Relaxed structures: Pm-3m BaZrO3(100) on I41/amd YPO4(110)

5 cells of BaZrO3(100) on 3 of YPO4(110), with [011] along [001]; the film is strained by +1.5% and −1.9% in the plane and +0.3% along its normal. The learned potential PET-MAD placed the film on the substrate, for up to three pairs of terminations. DFT then relaxed up to 6 Å on each side of the interface, with the rest of the substrate held and the rest of the film rigid, and the same atoms of each slab alone.

The interface (25 Ba, 171 O, 24 P, 24 Y and 25 Zr atoms), relaxed in r2SCAN+rVV10:
269
Lattice="3.1755 5.1166 0 -13.9543 5.1166 0 0 0 53.76" pbc="T T F"
O -1.206 1.251 7.042
O -7.025 3.856 7.032
O -1.315 3.855 7.032
O -9.451 6.368 7.042
O -3.741 6.368 7.042
O -9.56 8.972 7.032
P -1.267 2.556 7.835
P -9.511 7.673 7.835
P -3.801 7.673 7.835
Y -11.103 5.115 8.039
Y -5.393 5.115 8.039
Y 0.317 5.115 8.039
O -2.545 2.28 8.726
O -5.708 2.838 8.738
O 0.002 2.838 8.738
O -10.789 7.397 8.726
O -5.079 7.397 8.726
O -8.243 7.955 8.738
O -12.714 5.463 9.549
O -7.004 5.463 9.549
O -1.294 5.463 9.549
O -9.491 4.772 9.554
O -3.781 4.772 9.554
O 1.929 4.772 9.554
P -0.001 0.001 10.395
Y -4.122 2.558 10.366
Y 1.588 2.558 10.366
P -8.246 5.117 10.395
P -2.536 5.117 10.395
Y -6.657 7.675 10.366
O -0.208 1.264 11.244
O -8.035 3.852 11.24
O -2.326 3.852 11.24
O -8.452 6.381 11.244
O -2.742 6.381 11.244
O -10.57 8.969 11.24
O -3.069 1.261 11.961
O -5.175 3.855 11.961
O 0.535 3.855 11.961
O -11.313 6.378 11.961
O -5.603 6.378 11.961
O -7.71 8.971 11.961
Y -6.977 2.558 12.818
Y -1.267 2.558 12.818
P -11.099 5.117 12.818
P -5.389 5.117 12.818
P 0.32 5.117 12.818
Y -9.512 7.675 12.818
O -12.327 4.753 13.669
O -6.617 4.753 13.669
O -0.907 4.753 13.669
O -9.872 5.481 13.669
O -4.162 5.481 13.669
O 1.548 5.481 13.669
O -5.35 2.194 14.392
O 0.36 2.194 14.392
O -2.895 2.922 14.392
O -7.884 7.311 14.392
O -11.139 8.039 14.392
O -5.429 8.039 14.392
Y 0 0 15.243
P -4.122 2.558 15.243
P 1.588 2.558 15.243
Y -8.244 5.117 15.243
Y -2.534 5.117 15.243
P -6.657 7.675 15.243
O -10.051 3.82 16.094
O -4.341 3.82 16.094
O 1.369 3.82 16.094
O -12.148 6.413 16.094
O -6.438 6.413 16.094
O -0.728 6.413 16.094
O -1.049 1.297 16.818
O -7.196 3.82 16.818
O -1.486 3.82 16.818
O -9.293 6.413 16.818
O -3.583 6.413 16.818
O -9.73 8.936 16.818
P -6.977 2.558 17.669
P -1.267 2.558 17.669
Y -11.099 5.117 17.669
Y -5.389 5.117 17.669
Y 0.32 5.117 17.669
P -9.512 7.675 17.669
O -2.495 2.194 18.52
O -5.75 2.922 18.52
O -0.04 2.922 18.52
O -10.739 7.311 18.52
O -5.029 7.311 18.52
O -8.284 8.039 18.52
O -9.472 4.753 19.244
O -3.762 4.753 19.244
O 1.948 4.753 19.244
O -12.727 5.481 19.244
O -7.017 5.481 19.244
O -1.307 5.481 19.244
P 0 0 20.095
Y -4.122 2.558 20.095
Y 1.588 2.558 20.095
P -8.244 5.117 20.095
P -2.534 5.117 20.095
Y -6.657 7.675 20.095
O -0.212 1.265 20.94
O -2.313 3.842 20.925
O -8.465 6.391 20.925
O -10.567 8.968 20.939
O -8.023 3.857 20.966
O -2.756 6.375 20.966
O -3.04 1.247 21.63
O -7.736 8.985 21.633
O 0.586 3.84 21.689
O -11.362 6.392 21.687
O -5.164 3.853 21.776
O -5.616 6.381 21.776
Y -1.239 2.566 22.475
P -11.115 5.113 22.519
P 0.339 5.12 22.519
Y -9.539 7.667 22.476
Y -6.979 2.559 22.598
P -5.391 5.117 22.637
O -0.922 4.762 23.323
O -9.857 5.472 23.325
O -12.339 4.739 23.382
O 1.561 5.496 23.383
O -6.621 4.731 23.498
O -4.161 5.503 23.498
O -2.859 2.952 23.926
O -7.926 7.279 23.934
O 0.335 2.165 24.134
O -11.116 8.078 24.125
O -5.34 2.285 24.307
O -5.442 7.949 24.302
P -3.91 2.438 24.92
P 1.59 2.563 24.936
P -6.869 7.791 24.92
Y -13.949 5.119 24.999
Y -8.316 5.025 25.068
Y -2.464 5.204 25.056
O -10.322 4.013 25.572
O -0.46 6.215 25.567
O -12.074 6.408 25.746
O 1.307 3.833 25.75
O -3.84 3.592 25.954
O -6.93 6.638 25.955
O -7.579 4.349 27.141
O -3.18 5.856 27.159
O -13.941 5.119 27.279
O -0.932 4.097 27.839
Zr 1.053 4.542 27.82
Zr -11.812 5.705 27.817
O -9.818 6.139 27.816
Zr -3.792 7.67 27.884
Zr -3.007 3.474 27.961
Zr -7.756 6.778 27.962
O -2.474 1.573 28.132
O -8.283 8.672 28.143
O -12.352 7.679 28.194
O -4.996 3.156 28.328
O -5.764 7.073 28.328
Ba -0.427 2.039 29.886
O -2.874 3.863 29.95
Ba -9.438 4.119 29.943
O 1.242 4.647 29.89
O -11.993 5.599 29.889
Ba -1.317 6.122 29.943
O -7.891 6.375 29.948
Ba -10.332 8.206 29.89
O -6.969 2.563 29.958
Ba -5.382 5.118 30.082
O -2.463 1.551 31.987
Zr -6.967 2.562 32.05
O -4.917 3.05 32.048
O -0.859 4.099 32.041
Zr 1.167 4.608 32.019
Zr -11.924 5.635 32.018
O -9.898 6.141 32.044
O -5.841 7.188 32.047
O -12.356 7.679 32.028
O -8.293 8.69 31.985
Zr -2.895 3.592 32.056
O -7.383 4.606 32.117
O -13.943 5.118 32.071
O -3.375 5.634 32.117
Zr -7.863 6.649 32.056
Ba -0.432 2.051 34.131
O -6.967 2.563 34.131
O -2.906 3.586 34.131
Ba -9.44 4.098 34.131
O 1.156 4.609 34.131
Ba -5.379 5.121 34.131
O -11.913 5.633 34.131
Ba -1.318 6.144 34.131
O -7.852 6.656 34.131
Ba -10.325 8.191 34.131
O -2.463 1.539 36.235
Zr -6.967 2.563 36.235
O -4.936 3.074 36.235
Zr -2.906 3.586 36.235
O -0.875 4.098 36.235
O -7.409 4.609 36.235
Zr 1.156 4.609 36.235
O -13.944 5.121 36.235
Zr -11.913 5.633 36.235
O -3.348 5.633 36.235
O -9.883 6.144 36.235
Zr -7.852 6.656 36.235
O -5.822 7.168 36.235
O -12.356 7.679 36.235
O -8.295 8.703 36.235
Ba -0.432 2.051 38.339
O -6.967 2.563 38.339
O -2.906 3.586 38.339
Ba -9.44 4.098 38.339
O 1.156 4.609 38.339
Ba -5.379 5.121 38.339
O -11.913 5.633 38.339
Ba -1.318 6.144 38.339
O -7.852 6.656 38.339
Ba -10.325 8.191 38.339
O -2.463 1.539 40.444
Zr -6.967 2.563 40.444
O -4.936 3.074 40.444
Zr -2.906 3.586 40.444
O -0.875 4.098 40.444
O -7.409 4.609 40.444
Zr 1.156 4.609 40.444
O -13.944 5.121 40.444
Zr -11.913 5.633 40.444
O -3.348 5.633 40.444
O -9.883 6.144 40.444
Zr -7.852 6.656 40.444
O -5.822 7.168 40.444
O -12.356 7.679 40.444
O -8.295 8.703 40.444
Ba -0.431 2.05 42.511
O -6.967 2.561 42.535
O -2.906 3.584 42.535
Ba -9.438 4.097 42.511
O 1.155 4.608 42.535
Ba -5.377 5.12 42.511
O -11.914 5.631 42.535
Ba -1.316 6.143 42.511
O -7.853 6.654 42.535
Ba -10.324 8.19 42.511
O -2.466 1.537 44.663
Zr -6.965 2.564 44.688
O -4.936 3.069 44.662
Zr -2.904 3.587 44.688
O -0.875 4.092 44.662
O -7.412 4.607 44.663
Zr 1.157 4.61 44.688
O -13.944 5.115 44.662
Zr -11.912 5.633 44.688
O -3.351 5.63 44.663
O -9.883 6.139 44.662
Zr -7.851 6.657 44.688
O -5.822 7.162 44.662
O -12.359 7.676 44.663
O -8.298 8.7 44.663
Ba -0.423 2.058 46.584
Ba -9.431 4.105 46.584
Ba -5.37 5.128 46.584
Ba -1.309 6.152 46.584
Ba -10.317 8.198 46.584
O -2.915 3.577 46.732
O 1.146 4.601 46.732
O -11.922 5.624 46.732
O -7.861 6.647 46.732
O -3.8 7.67 46.732

The strained slab of Pm-3m BaZrO3(100) alone (25 Ba, 75 O and 25 Zr atoms), relaxed in r2SCAN+rVV10:
125
Lattice="3.1755 5.1166 0 -13.9543 5.1166 0 0 0 32" pbc="T T F"
O -2.459 1.537 6.594
Zr -6.965 2.563 6.622
O -4.932 3.071 6.592
Zr -2.904 3.586 6.622
O -0.87 4.095 6.592
O -7.406 4.607 6.594
Zr 1.157 4.609 6.622
O -13.939 5.118 6.592
Zr -11.912 5.633 6.622
O -3.345 5.63 6.594
O -9.878 6.141 6.592
Zr -7.851 6.656 6.622
O -5.817 7.165 6.592
O -12.352 7.677 6.594
O -8.291 8.7 6.594
Ba -0.429 2.051 8.533
Ba -9.437 4.098 8.533
Ba -5.376 5.122 8.533
Ba -1.315 6.145 8.533
Ba -10.323 8.191 8.533
O -6.963 2.561 8.607
O -2.902 3.585 8.607
O 1.159 4.608 8.607
O -11.91 5.631 8.607
O -7.849 6.654 8.607
O -2.462 1.539 10.722
Zr -6.966 2.564 10.729
O -4.934 3.071 10.719
Zr -2.905 3.587 10.729
O -0.873 4.095 10.719
O -7.408 4.609 10.722
Zr 1.156 4.61 10.729
O -13.942 5.118 10.719
Zr -11.913 5.633 10.729
O -3.347 5.632 10.722
O -9.881 6.141 10.719
Zr -7.852 6.657 10.729
O -5.82 7.165 10.719
O -12.355 7.678 10.722
O -8.294 8.702 10.722
Ba -0.43 2.052 12.807
O -6.965 2.564 12.807
O -2.904 3.587 12.807
Ba -9.438 4.099 12.807
O 1.157 4.61 12.807
Ba -5.377 5.122 12.807
O -11.911 5.634 12.807
Ba -1.316 6.145 12.807
O -7.85 6.657 12.807
Ba -10.324 8.192 12.807
O -2.461 1.54 14.911
Zr -6.965 2.564 14.911
O -4.934 3.075 14.911
Zr -2.904 3.587 14.911
O -0.873 4.099 14.911
O -7.408 4.61 14.911
Zr 1.157 4.61 14.911
O -13.942 5.122 14.911
Zr -11.911 5.634 14.911
O -3.346 5.633 14.911
O -9.881 6.145 14.911
Zr -7.85 6.657 14.911
O -5.82 7.168 14.911
O -12.354 7.68 14.911
O -8.293 8.704 14.911
Ba -0.43 2.052 17.015
O -6.965 2.564 17.015
O -2.904 3.587 17.015
Ba -9.438 4.099 17.015
O 1.157 4.61 17.015
Ba -5.377 5.122 17.015
O -11.911 5.634 17.015
Ba -1.316 6.145 17.015
O -7.85 6.657 17.015
Ba -10.324 8.192 17.015
O -2.461 1.54 19.119
Zr -6.965 2.564 19.119
O -4.934 3.075 19.119
Zr -2.904 3.587 19.119
O -0.873 4.099 19.119
O -7.408 4.61 19.119
Zr 1.157 4.61 19.119
O -13.942 5.122 19.119
Zr -11.911 5.634 19.119
O -3.346 5.633 19.119
O -9.881 6.145 19.119
Zr -7.85 6.657 19.119
O -5.82 7.168 19.119
O -12.354 7.68 19.119
O -8.293 8.704 19.119
Ba -0.429 2.051 21.186
O -6.965 2.562 21.211
O -2.904 3.585 21.211
Ba -9.437 4.098 21.186
O 1.157 4.609 21.211
Ba -5.375 5.121 21.186
O -11.912 5.632 21.211
Ba -1.315 6.144 21.186
O -7.851 6.655 21.211
Ba -10.322 8.191 21.186
O -2.464 1.538 23.338
O -4.934 3.07 23.338
O -0.873 4.093 23.338
O -7.41 4.607 23.338
O -13.942 5.116 23.338
O -3.349 5.631 23.338
O -9.881 6.14 23.338
O -5.82 7.163 23.338
O -12.357 7.677 23.338
O -8.296 8.701 23.338
Zr -6.963 2.564 23.363
Zr -2.902 3.588 23.363
Zr 1.159 4.611 23.363
Zr -11.91 5.634 23.363
Zr -7.849 6.658 23.363
Ba -0.422 2.059 25.26
Ba -9.429 4.106 25.26
Ba -5.368 5.129 25.26
Ba -1.307 6.152 25.26
Ba -10.315 8.199 25.26
O -2.913 3.578 25.408
O 1.148 4.601 25.408
O -11.921 5.625 25.408
O -7.859 6.648 25.408
O -3.799 7.671 25.408

The interface (25 Ba, 171 O, 24 P, 24 Y and 25 Zr atoms), relaxed in r2SCAN+rVV10:
269
Lattice="3.1755 5.1166 0 -13.9543 5.1166 0 0 0 53.76" pbc="T T F"
O -1.206 1.251 6.921
O -7.025 3.856 6.91
O -1.315 3.855 6.91
O -9.451 6.368 6.921
O -3.741 6.368 6.921
O -9.56 8.972 6.91
P -1.267 2.556 7.714
P -9.511 7.673 7.714
P -3.801 7.673 7.714
Y -11.103 5.115 7.917
Y -5.393 5.115 7.917
Y 0.317 5.115 7.917
O -2.545 2.28 8.605
O -5.708 2.838 8.616
O 0.002 2.838 8.616
O -10.789 7.397 8.605
O -5.079 7.397 8.605
O -8.243 7.955 8.616
O -9.491 4.772 9.433
O -3.781 4.772 9.433
O 1.929 4.772 9.433
O -12.714 5.463 9.428
O -7.004 5.463 9.428
O -1.294 5.463 9.428
Y -4.122 2.558 10.244
Y 1.588 2.558 10.244
Y -6.657 7.675 10.244
P -0.001 0.001 10.273
P -8.246 5.117 10.273
P -2.536 5.117 10.273
O -0.208 1.264 11.122
O -8.035 3.852 11.119
O -2.326 3.852 11.119
O -8.452 6.381 11.122
O -2.742 6.381 11.122
O -10.57 8.969 11.119
O -3.069 1.261 11.84
O -5.175 3.855 11.84
O 0.535 3.855 11.84
O -11.313 6.378 11.84
O -5.603 6.378 11.84
O -7.71 8.971 11.84
Y -6.977 2.558 12.696
Y -1.267 2.558 12.696
P -11.099 5.117 12.696
P -5.389 5.117 12.696
P 0.32 5.117 12.696
Y -9.512 7.675 12.696
O -12.327 4.753 13.547
O -6.617 4.753 13.547
O -0.907 4.753 13.547
O -9.872 5.481 13.547
O -4.162 5.481 13.547
O 1.548 5.481 13.547
O -5.35 2.194 14.271
O 0.36 2.194 14.271
O -2.895 2.922 14.271
O -7.884 7.311 14.271
O -11.139 8.039 14.271
O -5.429 8.039 14.271
Y 0 0 15.122
P -4.122 2.558 15.122
P 1.588 2.558 15.122
Y -8.244 5.117 15.122
Y -2.534 5.117 15.122
P -6.657 7.675 15.122
O -10.051 3.82 15.973
O -4.341 3.82 15.973
O 1.369 3.82 15.973
O -12.148 6.413 15.973
O -6.438 6.413 15.973
O -0.728 6.413 15.973
O -1.049 1.297 16.697
O -7.196 3.82 16.697
O -1.486 3.82 16.697
O -9.293 6.413 16.697
O -3.583 6.413 16.697
O -9.73 8.936 16.697
P -6.977 2.558 17.548
P -1.267 2.558 17.548
Y -11.099 5.117 17.548
Y -5.389 5.117 17.548
Y 0.32 5.117 17.548
P -9.512 7.675 17.548
O -2.495 2.194 18.399
O -5.75 2.922 18.399
O -0.04 2.922 18.399
O -10.739 7.311 18.399
O -5.029 7.311 18.399
O -8.284 8.039 18.399
O -9.472 4.753 19.122
O -3.762 4.753 19.122
O 1.948 4.753 19.122
O -12.727 5.481 19.122
O -7.017 5.481 19.122
O -1.307 5.481 19.122
P 0 0 19.973
Y -4.122 2.558 19.973
Y 1.588 2.558 19.973
P -8.244 5.117 19.973
P -2.534 5.117 19.973
Y -6.657 7.675 19.973
O -0.218 1.266 20.834
O -8.028 3.853 20.817
O -2.317 3.851 20.835
O -8.461 6.38 20.817
O -2.753 6.379 20.826
O -10.561 8.971 20.826
O -5.202 3.873 21.53
O -11.285 6.36 21.531
O -3.073 1.266 21.596
O 0.537 3.852 21.595
O -5.651 6.397 21.566
O -7.661 8.953 21.567
Y -7.017 2.601 22.402
Y -1.268 2.559 22.427
P -11.039 5.112 22.402
P -5.447 5.121 22.402
P 0.32 5.117 22.446
Y -9.471 7.631 22.405
O -12.313 4.748 23.211
O -4.174 5.485 23.21
O -6.629 4.748 23.291
O -0.929 4.753 23.288
O -9.858 5.484 23.291
O 1.57 5.48 23.285
O -5.401 2.182 23.96
O -7.918 7.264 23.999
O -11.086 8.048 23.965
O -5.393 8.088 23.994
O 0.332 2.335 24.12
O -2.866 2.782 24.122
Y -13.794 5.132 24.717
Y -2.697 5.102 24.721
P -6.654 7.676 24.805
P -4.19 2.464 24.905
P -12.3 7.769 24.907
Y -8.236 5.115 25.19
O -10.119 3.798 25.653
O -4.359 3.779 25.68
O -6.358 6.438 25.65
O -12.135 6.456 25.686
O 1.669 3.939 25.751
O -1.03 6.298 25.753
O -8.231 5.11 27.348
O -3.919 5.99 28.02
O -9.37 9.347 28.023
Ba -5.582 3.61 28.092
Ba -10.876 6.625 28.09
Ba -6.639 7.675 28.068
Ba -0.896 0.554 28.237
O -3.021 2.299 28.188
O 0.522 2.818 28.19
Ba -1.599 4.567 28.232
O -7.805 3.099 29.925
O -10.244 4.619 29.933
O -6.212 5.61 29.935
O -8.651 7.129 29.926
Zr -4.126 6.155 30.026
Zr -9.154 9.192 30.026
Zr -8.228 5.115 30.097
O 0.336 5.115 30.101
O -2.12 6.701 30.145
Zr -3.257 2.086 30.164
Zr 0.756 3.032 30.166
O -11.16 8.644 30.152
O -3.726 4.129 30.283
O -12.728 6.101 30.28
O -1.25 2.554 30.429
O -8.229 5.114 32.132
Ba -5.718 3.564 32.239
O -4.223 6.233 32.214
Ba -10.738 6.668 32.239
Ba -6.639 7.674 32.23
O -9.056 9.114 32.215
Ba -0.814 0.489 32.279
O -3.344 2.002 32.285
O 0.841 3.11 32.286
Ba -1.685 4.628 32.278
Zr -3.281 2.045 34.328
O -1.251 2.557 34.328
O -7.785 3.069 34.328
Zr 0.78 3.069 34.328
O -3.724 4.092 34.328
O -10.258 4.604 34.328
Zr -8.228 5.115 34.328
O 0.337 5.115 34.328
O -6.197 5.627 34.328
O -12.732 6.139 34.328
Zr -4.167 6.139 34.328
O -2.136 6.65 34.328
O -8.67 7.162 34.328
O -11.144 8.697 34.328
Zr -9.113 9.209 34.328
Ba -0.808 0.51 36.432
O -3.281 2.045 36.432
O 0.78 3.069 36.432
Ba -5.754 3.58 36.432
Ba -1.693 4.604 36.432
O -8.228 5.115 36.432
O -4.167 6.139 36.432
Ba -10.701 6.65 36.432
Ba -6.64 7.674 36.432
O -9.113 9.209 36.432
Zr -3.281 2.045 38.536
O -1.251 2.557 38.536
O -7.785 3.069 38.536
Zr 0.78 3.069 38.536
O -3.724 4.092 38.536
O -10.258 4.604 38.536
Zr -8.228 5.115 38.536
O 0.337 5.115 38.536
O -6.197 5.627 38.536
O -12.732 6.139 38.536
Zr -4.167 6.139 38.536
O -2.136 6.65 38.536
O -8.67 7.162 38.536
O -11.144 8.697 38.536
Zr -9.113 9.209 38.536
Ba -0.808 0.51 40.641
O -3.281 2.045 40.641
O 0.78 3.069 40.641
Ba -5.754 3.58 40.641
Ba -1.693 4.604 40.641
O -8.228 5.115 40.641
O -4.167 6.139 40.641
Ba -10.701 6.65 40.641
Ba -6.64 7.674 40.641
O -9.113 9.209 40.641
Zr -3.284 2.044 42.718
O -1.25 2.555 42.727
O -7.783 3.068 42.725
Zr 0.777 3.067 42.718
O -3.722 4.091 42.725
O -10.257 4.602 42.727
Zr -8.23 5.114 42.718
O 0.34 5.115 42.725
O -6.196 5.625 42.727
O -12.729 6.138 42.725
Zr -4.169 6.137 42.718
O -2.135 6.648 42.727
O -8.668 7.161 42.725
O -11.143 8.695 42.727
Zr -9.116 9.207 42.718
O -3.278 2.044 44.841
O 0.783 3.067 44.841
O -8.224 5.114 44.841
O -4.163 6.137 44.841
O -9.11 9.207 44.841
Ba -0.809 0.508 44.915
Ba -5.756 3.578 44.915
Ba -1.695 4.602 44.915
Ba -10.703 6.648 44.915
Ba -6.642 7.672 44.915
Zr -3.284 2.043 46.826
Zr 0.777 3.066 46.826
Zr -8.231 5.113 46.826
Zr -4.17 6.136 46.826
Zr -9.116 9.206 46.826
O -1.247 2.554 46.855
O -7.78 3.065 46.853
O -3.719 4.088 46.853
O -10.255 4.601 46.855
O 0.342 5.112 46.853
O -6.194 5.624 46.855
O -12.727 6.135 46.853
O -2.133 6.647 46.855
O -8.666 7.158 46.853
O -11.14 8.694 46.855

The strained slab of Pm-3m BaZrO3(100) alone (25 Ba, 75 O and 25 Zr atoms), relaxed in r2SCAN+rVV10:
125
Lattice="3.1755 5.1166 0 -13.9543 5.1166 0 0 0 32" pbc="T T F"
O -3.177 2.182 6.601
O 0.723 2.987 6.599
O -8.133 5.254 6.601
O -4.263 5.995 6.6
O -9.168 9.117 6.598
Ba -0.774 0.564 6.739
Ba -5.715 3.65 6.734
Ba -1.726 4.54 6.733
Ba -10.667 6.709 6.742
Ba -6.68 7.614 6.734
Zr -3.28 2.047 8.64
O -7.79 3.069 8.602
Zr 0.782 3.075 8.642
O -10.253 4.598 8.611
Zr -8.225 5.114 8.641
O 0.31 5.112 8.619
Zr -4.163 6.143 8.639
O -2.139 6.676 8.592
Zr -9.107 9.215 8.64
O -1.241 2.528 8.729
O -3.699 4.1 8.733
O -6.194 5.623 8.741
O -12.706 6.141 8.668
O -8.681 7.162 8.722
O -11.152 8.72 8.671
Ba -0.803 0.514 10.813
O -3.302 2.018 10.785
O 0.789 3.08 10.787
Ba -5.752 3.581 10.813
Ba -1.692 4.602 10.814
O -8.246 5.086 10.786
O -4.139 6.177 10.785
Ba -10.697 6.655 10.813
Ba -6.638 7.673 10.813
O -9.105 9.22 10.785
Zr -3.279 2.047 12.879
O -1.249 2.559 12.879
O -7.783 3.071 12.879
Zr 0.782 3.071 12.879
O -3.722 4.094 12.879
O -10.257 4.606 12.879
Zr -8.226 5.117 12.879
O 0.339 5.117 12.879
O -6.195 5.629 12.879
O -12.73 6.141 12.879
Zr -4.165 6.141 12.879
O -2.134 6.652 12.879
O -8.669 7.164 12.879
O -11.142 8.699 12.879
Zr -9.111 9.211 12.879
Ba -0.806 0.512 14.983
O -3.279 2.047 14.983
O 0.782 3.071 14.983
Ba -5.753 3.583 14.983
Ba -1.692 4.606 14.983
O -8.226 5.117 14.983
O -4.165 6.141 14.983
Ba -10.699 6.652 14.983
Ba -6.638 7.676 14.983
O -9.111 9.211 14.983
Zr -3.279 2.047 17.087
O -1.249 2.559 17.087
O -7.783 3.071 17.087
Zr 0.782 3.071 17.087
O -3.722 4.094 17.087
O -10.257 4.606 17.087
Zr -8.226 5.117 17.087
O 0.339 5.117 17.087
O -6.195 5.629 17.087
O -12.73 6.141 17.087
Zr -4.165 6.141 17.087
O -2.134 6.652 17.087
O -8.669 7.164 17.087
O -11.142 8.699 17.087
Zr -9.111 9.211 17.087
Ba -0.806 0.512 19.192
O -3.279 2.047 19.192
O 0.782 3.071 19.192
Ba -5.753 3.583 19.192
Ba -1.692 4.606 19.192
O -8.226 5.117 19.192
O -4.165 6.141 19.192
Ba -10.699 6.652 19.192
Ba -6.638 7.676 19.192
O -9.111 9.211 19.192
Zr -3.282 2.046 21.269
O -1.248 2.557 21.279
O -7.781 3.07 21.276
Zr 0.779 3.069 21.269
O -3.72 4.094 21.276
O -10.255 4.604 21.279
Zr -8.229 5.116 21.269
O 0.341 5.117 21.276
O -6.194 5.627 21.279
O -12.728 6.14 21.276
Zr -4.168 6.139 21.269
O -2.133 6.65 21.279
O -8.666 7.163 21.276
O -11.141 8.697 21.279
Zr -9.114 9.209 21.269
O -3.276 2.046 23.392
O 0.785 3.07 23.392
O -8.223 5.116 23.392
O -4.162 6.14 23.392
O -9.108 9.21 23.392
Ba -0.808 0.51 23.466
Ba -5.754 3.58 23.466
Ba -1.693 4.604 23.466
Ba -10.701 6.65 23.466
Ba -6.64 7.674 23.466
Zr -3.282 2.045 25.377
O -1.245 2.556 25.406
O -7.778 3.067 25.404
Zr 0.779 3.069 25.377
O -3.717 4.09 25.404
O -10.253 4.603 25.406
Zr -8.229 5.115 25.377
O 0.344 5.114 25.404
O -6.192 5.626 25.406
O -12.725 6.137 25.404
Zr -4.168 6.138 25.377
O -2.131 6.649 25.406
O -8.664 7.16 25.404
O -11.139 8.696 25.406
Zr -9.115 9.209 25.377
